Relaxed surfaces of AlIn3As4 (P-43m)

Miller indices refer to the conventional cell with roughly a = 6.0 Å. A slab's termination, or an adsorbate's site, needn't be the most stable one. Unless it was free, the lattice is the bulk crystal's, which may come from another functional.

A (110) slab (3 Al, 12 As and 9 In atoms), relaxed in r2SCAN+rVV10 with the first 8 atoms held:
24
Lattice="5.9725 0 0 0 8.4464 0 0 0 24.9885" pbc="T T F"
In 0 0 11.393
As 4.543 2.202 11.393
Al 0 4.223 11.393
As 4.543 6.244 11.393
As 1.429 4.223 13.414
In 2.986 2.112 13.505
In 2.986 6.335 13.505
As 1.429 0 13.595
As 4.384 1.993 6.903
As 4.384 6.454 6.903
In 5.571 4.223 7.589
Al 5.564 0 7.677
As 1.476 0 9.211
In 3.043 2.118 9.193
In 3.043 6.329 9.193
As 1.47 4.223 9.402
As 4.581 2.024 15.61
As 4.581 6.422 15.61
Al 0.032 0 15.667
In 0.07 4.223 15.705
In 2.58 2.077 17.264
In 2.58 6.369 17.264
As 1.147 0 17.859
As 1.351 4.223 18.033

A (100) slab (3 Al, 12 As and 9 In atoms), relaxed in r2SCAN+rVV10:
24
Lattice="5.9725 0 0 0 5.9725 0 0 0 32.2575" pbc="T T F"
In 2.986 0 8.383
As 4.832 1.646 8.608
As 1.14 4.327 8.608
In 2.986 2.986 10.105
Al 0 0 10.154
As 1.448 1.423 11.586
As 4.524 4.549 11.586
In 0 2.986 13.122
In 2.986 0 13.163
As 4.555 1.435 14.7
As 1.418 4.538 14.7
Al 0 0 16.129
In 2.986 2.986 16.129
As 1.435 1.418 17.557
As 4.538 4.555 17.557
In 2.986 0 19.135
In 0 2.986 19.094
As 4.549 1.448 20.671
As 1.423 4.524 20.671
Al 0 0 22.104
In 2.986 2.986 22.152
As 1.646 1.14 23.65
As 4.327 4.832 23.65
In 0 2.986 23.874

A (210) slab (4 Al, 16 As and 12 In atoms), relaxed in r2SCAN+rVV10 with the first 14 atoms held:
32
Lattice="5.9725 0 0 0 13.3549 0 0 0 26.3594" pbc="T T F"
In 2.986 4.006 11.176
Al 0 10.684 11.176
As 4.543 12.601 11.816
As 1.429 5.981 11.93
In 0 1.335 12.512
In 2.986 8.013 12.512
As 1.429 10.045 13.094
As 4.543 3.425 13.208
Al 0 5.342 13.847
In 2.986 12.019 13.847
As 4.543 7.259 14.487
As 1.429 0.639 14.601
In 2.986 2.671 15.183
In 0 9.348 15.183
As 4.23 1.027 7.736
In 5.903 12.627 8.344
As 4.27 4.765 8.951
Al 5.439 2.682 9.086
As 1.59 10.984 9.221
In 2.898 13.243 9.842
In 5.523 6.664 10.248
As 1.412 2.022 10.405
As 4.344 8.958 10.384
As 1.177 4.516 15.886
As 4.534 11.456 15.907
In 2.529 6.696 16.046
Al 5.905 0.095 16.508
As 4.781 2.222 17.183
As 1.233 8.502 17.406
In 2.482 10.725 17.353
In 2.961 0.765 18.051
As 1.062 12.589 18.59

A (331) slab (8 Al, 32 As and 24 In atoms), relaxed in r2SCAN+rVV10 with the first 24 atoms held:
64
Lattice="8.4464 0 0 4.2232 18.4085 0 0 0 25.6294" pbc="T T F"
As 4.223 11.585 11.163
As 2.021 2.484 11.281
As 6.425 2.484 11.281
As 8.446 11.543 11.339
In 4.223 3.875 11.608
Al 8.446 3.875 11.608
In 6.335 13.08 11.608
In 10.558 13.08 11.608
As 4.223 17.398 12.533
As 2.021 8.298 12.651
As 6.425 8.298 12.651
As 8.446 17.357 12.709
In 2.112 0.484 12.979
In 6.335 0.484 12.979
In 4.223 9.689 12.979
Al 8.446 9.689 12.979
As 8.446 4.803 13.903
As 6.425 14.111 14.021
As 10.467 14.111 14.021
As 4.223 4.761 14.08
In 2.112 6.298 14.349
In 6.335 6.298 14.349
In 4.223 15.502 14.349
Al 8.446 15.502 14.349
As 2.234 3.271 6.947
As 6.213 3.271 6.947
In 8.446 4.229 7.869
Al 4.223 4.258 7.92
As 2.23 9.142 8.216
As 6.217 9.142 8.216
As 8.446 18.126 8.25
In 2.272 1.343 8.81
In 6.174 1.343 8.81
In 8.446 10.138 9.146
As 4.223 18.403 9.13
Al 4.223 10.099 9.241
As 4.223 5.798 9.82
As 6.253 14.92 9.769
As 10.64 14.92 9.769
As 8.446 5.755 10.008
In 2.11 7.321 10.146
In 6.337 7.321 10.146
In 8.446 16.377 10.201
Al 4.223 16.207 10.3
In 6.463 11.902 15.28
In 10.43 11.902 15.28
As 2.197 1.535 15.41
As 6.25 1.535 15.41
As 8.446 10.278 15.424
As 4.223 10.58 15.582
Al 4.223 2.904 15.769
In 8.446 2.94 15.82
In 6.378 17.589 16.512
In 10.515 17.589 16.512
Al 4.223 8.31 16.551
As 2.033 7.413 16.805
As 6.413 7.413 16.805
As 8.446 16.04 16.765
As 4.223 16.203 16.921
In 2.171 5.026 17.849
In 6.275 5.026 17.849
In 8.446 9.042 18.063
As 4.223 3.487 18.164
As 8.446 3.7 18.366
